Relaxed structures: Pm-3m CsBr(110) on P3121 Te(10-10)

1 cell of CsBr(110) on 1 of Te(10-10), with [001] along [1-210]; the film is strained by +4.6% and −1.5% in the plane and −0.4% along its normal. The learned potential PET-MAD placed the film on the substrate, for up to three pairs of terminations. DFT then relaxed up to 6 Å on each side of the interface, with the rest of the substrate held and the rest of the film rigid, and the same atoms of each slab alone.

The interface (6 Br, 6 Cs and 18 Te atoms), relaxed in r2SCAN+rVV10:
30
Lattice="4.4666 0 0 0 5.9503 0 0 0 53.76" pbc="T T F"
Te 2.749 5.838 7.079
Te 1.069 1.902 7.992
Te 2.817 3.876 9.104
Te 0.573 5.936 11
Te 3.282 1.983 12.013
Te 0.592 3.967 13.039
Te 2.826 0 14.855
Te 1.048 1.983 15.881
Te 2.826 3.967 16.907
Te 0.592 0 18.723
Te 3.282 1.983 19.749
Te 0.592 3.967 20.775
Te 2.826 0 22.591
Te 1.048 1.983 23.617
Te 2.797 3.976 24.642
Te 0.532 0.033 26.558
Te 3.209 1.983 27.618
Te 0.464 4.016 28.572
Br 0.546 2.457 31.624
Cs 2.76 5.51 31.59
Cs 2.748 2.502 34.607
Br 0.51 5.471 34.569
Br 0.504 2.499 37.589
Cs 2.738 5.475 37.589
Cs 2.738 2.499 40.597
Br 0.504 5.475 40.597
Br 0.495 2.497 43.618
Cs 2.749 5.484 43.614
Cs 2.739 2.499 46.611
Br 0.505 5.471 46.627

The strained slab of Pm-3m CsBr(110) alone (6 Br and 6 Cs atoms), relaxed in r2SCAN+rVV10:
12
Lattice="4.4666 0 0 0 5.9503 0 0 0 28.8" pbc="T T F"
Br 0.493 2.5 6.865
Cs 2.728 5.476 6.878
Cs 2.727 2.5 9.886
Br 0.493 5.476 9.876
Br 0.493 2.5 12.897
Cs 2.727 5.475 12.897
Cs 2.727 2.5 15.905
Br 0.493 5.475 15.905
Br 0.484 2.498 18.926
Cs 2.738 5.484 18.922
Cs 2.728 2.5 21.918
Br 0.494 5.472 21.935
